Relaxed structures: P63/mmc MgMoN2(0001) on P6322 BaAl2O4(0001)

6 cells of MgMoN2(0001) on 2 of BaAl2O4(0001), with [1-100] along [11-20]; the film is strained by +3.0% and +3.0% in the plane and −1.0% along its normal. The learned potential PET-MAD placed the film on the substrate, for up to three pairs of terminations. DFT then relaxed up to 6 Å on each side of the interface, with the rest of the substrate held and the rest of the film rigid, and the same atoms of each slab alone.

The interface (20 Al, 10 Ba, 30 Mg, 30 Mo, 60 N and 40 O atoms), relaxed in r2SCAN+rVV10:
190
Lattice="5.1834 0 0 0 8.9779 0 0 0 60.48" pbc="T T F"
O 2.599 1.495 6.733
O 0.008 5.984 6.733
Ba 5.179 -0.001 6.992
Ba 2.587 4.488 6.992
Al 2.592 1.497 8.463
Al 0 5.986 8.463
O 3.359 0.008 9.048
O 0.914 1.577 9.039
O 3.496 2.909 9.044
O 0.767 4.497 9.048
O 3.506 6.066 9.039
O 0.904 7.398 9.044
Al 5.182 2.993 9.522
Al 2.591 7.482 9.522
Ba 5.183 0.001 11.262
O 0 2.989 11.263
Ba 2.591 4.49 11.262
O 2.592 7.478 11.263
Al 0 2.993 13.003
Al 2.592 7.482 13.003
O 1.823 0 13.481
O 4.272 1.579 13.481
O 1.68 2.91 13.481
O 4.415 4.489 13.481
O 1.68 6.068 13.481
O 4.272 7.399 13.481
Al 2.592 1.496 13.958
Al 0 5.985 13.958
Ba 0 0 15.698
O 2.592 1.496 15.698
Ba 2.592 4.489 15.698
O 0 5.985 15.698
Al 2.592 1.496 17.437
Al 0 5.985 17.437
O 3.361 0 17.914
O 0.911 1.579 17.914
O 3.503 2.91 17.914
O 0.769 4.489 17.914
O 3.503 6.068 17.914
O 0.911 7.399 17.914
Al 0 2.993 18.392
Al 2.592 7.482 18.392
Ba 0 0 20.131
O 0 2.993 20.131
Ba 2.592 4.489 20.131
O 2.592 7.482 20.131
Al 0 2.993 21.87
Al 2.592 7.482 21.87
O 1.823 0 22.348
O 4.272 1.579 22.348
O 1.68 2.91 22.348
O 4.415 4.489 22.348
O 1.68 6.068 22.348
O 4.272 7.399 22.348
Al 2.593 1.502 22.771
Al 5.182 5.979 22.876
O 2.585 1.462 24.492
Ba 0.015 8.893 24.536
Ba 2.579 4.591 24.589
O 0.007 6.012 24.643
Al 2.594 1.501 26.158
Al 0.005 5.998 26.479
O 0.796 4.439 26.85
O 3.443 6.083 26.844
O 3.334 0.064 26.935
O 0.984 1.594 26.942
O 3.497 2.85 26.923
O 0.947 7.468 26.855
Al 0.02 3.065 27.85
Al 2.575 7.425 27.849
Mg 2.59 4.543 27.961
Mg 0.004 8.93 27.959
Mg 2.601 1.494 28.425
N 4.407 1.546 29.314
N 1.636 3.039 29.288
N 4.333 4.37 29.267
N 1.808 6.062 29.262
N 4.211 7.534 29.28
N 1.727 8.892 29.304
Mo 0.855 4.514 30.533
Mo 3.469 5.992 30.531
Mo 0.85 7.467 30.539
Mo 0.85 1.499 30.606
Mo 3.463 3.007 30.598
Mo 3.454 8.964 30.605
N 1.717 3.014 31.849
N 4.328 4.503 31.829
N 1.727 5.99 31.813
N 4.32 7.469 31.836
N 4.319 1.502 31.874
N 1.714 8.966 31.857
Mg 2.586 1.501 33.18
Mg 0 3.003 33.175
Mg 2.587 4.5 33.16
Mg 5.183 5.988 33.162
Mg 2.585 7.478 33.163
Mg 5.182 8.975 33.178
N 3.452 0.003 34.495
N 0.861 1.5 34.495
N 3.452 2.996 34.495
N 0.861 4.492 34.495
N 3.452 5.988 34.495
N 0.861 7.485 34.495
Mo 1.722 0.003 35.776
Mo 4.314 1.499 35.776
Mo 1.722 2.995 35.776
Mo 4.314 4.492 35.776
Mo 1.722 5.988 35.776
Mo 4.314 7.484 35.776
N 3.453 0.001 37.055
N 0.861 1.497 37.055
N 3.453 2.993 37.055
N 0.861 4.489 37.055
N 3.453 5.986 37.055
N 0.861 7.482 37.055
Mg 5.18 0.002 38.374
Mg 2.589 1.498 38.374
Mg 5.18 2.994 38.374
Mg 2.589 4.491 38.374
Mg 5.18 5.987 38.374
Mg 2.589 7.484 38.374
N 1.726 0.003 39.696
N 4.317 1.499 39.696
N 1.726 2.995 39.696
N 4.317 4.492 39.696
N 1.726 5.988 39.696
N 4.317 7.484 39.696
Mo 3.456 0.002 40.975
Mo 0.865 1.498 40.975
Mo 3.456 2.994 40.975
Mo 0.865 4.49 40.975
Mo 3.456 5.987 40.975
Mo 0.865 7.483 40.975
N 1.727 0.002 42.255
N 4.319 1.498 42.255
N 1.727 2.994 42.255
N 4.319 4.49 42.255
N 1.727 5.987 42.255
N 4.319 7.483 42.255
Mg 5.181 0.002 43.577
Mg 2.59 1.499 43.577
Mg 5.181 2.995 43.577
Mg 2.59 4.491 43.577
Mg 5.181 5.988 43.577
Mg 2.59 7.484 43.577
N 3.452 0.003 44.896
N 0.861 1.5 44.896
N 3.452 2.996 44.896
N 0.861 4.492 44.896
N 3.452 5.988 44.896
N 0.861 7.485 44.896
Mo 1.722 0.003 46.177
Mo 4.314 1.499 46.177
Mo 1.722 2.995 46.177
Mo 4.314 4.492 46.177
Mo 1.722 5.988 46.177
Mo 4.314 7.484 46.177
N 3.453 0.001 47.456
N 0.861 1.497 47.456
N 3.453 2.993 47.456
N 0.861 4.489 47.456
N 3.453 5.986 47.456
N 0.861 7.482 47.456
Mg 5.176 0.003 48.787
Mg 2.596 1.499 48.781
Mg 5.176 2.995 48.787
Mg 2.596 4.492 48.781
Mg 5.176 5.988 48.787
Mg 2.596 7.484 48.781
N 1.743 0.001 50.064
N 4.303 1.497 50.111
N 1.743 2.994 50.064
N 4.303 4.49 50.111
N 1.743 5.986 50.064
N 4.303 7.482 50.111
Mo 0.884 1.493 51.332
Mo 0.884 4.486 51.332
Mo 0.884 7.479 51.332
Mo 3.438 2.991 51.406
Mo 3.438 5.983 51.406
Mo 3.438 8.976 51.406
N 4.351 1.495 52.635
N 1.712 2.991 52.557
N 4.351 4.488 52.635
N 1.712 5.984 52.557
N 4.351 7.48 52.635
N 1.712 8.976 52.557
Mg 0.048 0.001 53.763
Mg 0.048 2.993 53.763
Mg 0.048 5.986 53.763

The strained slab of P63/mmc MgMoN2(0001) alone (30 Mg, 30 Mo and 60 N atoms), relaxed in r2SCAN+rVV10:
120
Lattice="5.1834 0 0 0 8.9779 0 0 0 40.32" pbc="T T F"
Mg 2.595 1.506 7.389
Mg 2.61 4.623 7.434
Mg 5.177 8.834 7.4
N 1.703 0.025 8.513
N 4.302 1.438 8.518
N 1.771 3.025 8.49
N 4.285 4.497 8.561
N 1.724 5.991 8.563
N 4.31 7.482 8.581
Mo 0.835 4.499 9.738
Mo 0.849 1.518 9.756
Mo 3.472 2.996 9.774
Mo 3.459 6.005 9.778
Mo 0.867 7.463 9.757
Mo 3.441 8.957 9.788
N 1.711 0.007 11.04
N 4.318 1.495 11.047
N 1.718 2.999 11.026
N 4.316 4.49 11.05
N 1.716 5.982 11.046
N 4.322 7.487 11.064
Mg 5.18 0.002 12.367
Mg 2.584 1.5 12.362
Mg 5.18 2.997 12.366
Mg 2.581 4.492 12.36
Mg 5.178 5.987 12.368
Mg 2.582 7.482 12.37
N 3.449 0.003 13.698
N 0.857 1.499 13.698
N 3.449 2.995 13.698
N 0.857 4.492 13.698
N 3.449 5.988 13.698
N 0.857 7.484 13.698
Mo 1.719 0.002 14.979
Mo 4.311 1.498 14.979
Mo 1.719 2.995 14.979
Mo 4.311 4.491 14.979
Mo 1.719 5.987 14.979
Mo 4.311 7.484 14.979
N 3.449 0 16.258
N 0.857 1.496 16.258
N 3.449 2.993 16.258
N 0.857 4.489 16.258
N 3.449 5.985 16.258
N 0.857 7.482 16.258
Mg 5.177 0.001 17.578
Mg 2.585 1.498 17.578
Mg 5.177 2.994 17.578
Mg 2.585 4.49 17.578
Mg 5.177 5.987 17.578
Mg 2.585 7.483 17.578
N 1.722 0.002 18.899
N 4.314 1.498 18.899
N 1.722 2.995 18.899
N 4.314 4.491 18.899
N 1.722 5.987 18.899
N 4.314 7.484 18.899
Mo 3.453 0.001 20.178
Mo 0.861 1.497 20.178
Mo 3.453 2.994 20.178
Mo 0.861 4.49 20.178
Mo 3.453 5.986 20.178
Mo 0.861 7.483 20.178
N 1.724 0.001 21.459
N 4.315 1.497 21.459
N 1.724 2.994 21.459
N 4.315 4.49 21.459
N 1.724 5.986 21.459
N 4.315 7.482 21.459
Mg 5.178 0.002 22.78
Mg 2.586 1.498 22.78
Mg 5.178 2.994 22.78
Mg 2.586 4.491 22.78
Mg 5.178 5.987 22.78
Mg 2.586 7.483 22.78
N 3.449 0.003 24.099
N 0.857 1.499 24.099
N 3.449 2.995 24.099
N 0.857 4.492 24.099
N 3.449 5.988 24.099
N 0.857 7.484 24.099
Mo 1.719 0.002 25.38
Mo 4.311 1.498 25.38
Mo 1.719 2.995 25.38
Mo 4.311 4.491 25.38
Mo 1.719 5.987 25.38
Mo 4.311 7.484 25.38
N 3.449 0 26.66
N 0.857 1.496 26.66
N 3.449 2.993 26.66
N 0.857 4.489 26.66
N 3.449 5.985 26.66
N 0.857 7.482 26.66
Mg 5.173 0.002 27.99
Mg 2.592 1.498 27.985
Mg 5.173 2.995 27.99
Mg 2.592 4.491 27.985
Mg 5.173 5.987 27.99
Mg 2.592 7.484 27.985
N 1.74 0.001 29.268
N 4.3 1.497 29.314
N 1.74 2.993 29.268
N 4.3 4.489 29.314
N 1.74 5.986 29.268
N 4.3 7.482 29.314
Mo 0.881 1.493 30.535
Mo 0.881 4.485 30.535
Mo 0.881 7.478 30.535
Mo 3.434 2.99 30.609
Mo 3.434 5.983 30.609
Mo 3.434 8.976 30.609
N 4.347 1.494 31.838
N 1.709 2.991 31.76
N 4.347 4.487 31.838
N 1.709 5.983 31.76
N 4.347 7.48 31.838
N 1.709 8.976 31.76
Mg 0.045 0 32.966
Mg 0.045 2.993 32.966
Mg 0.045 5.985 32.966
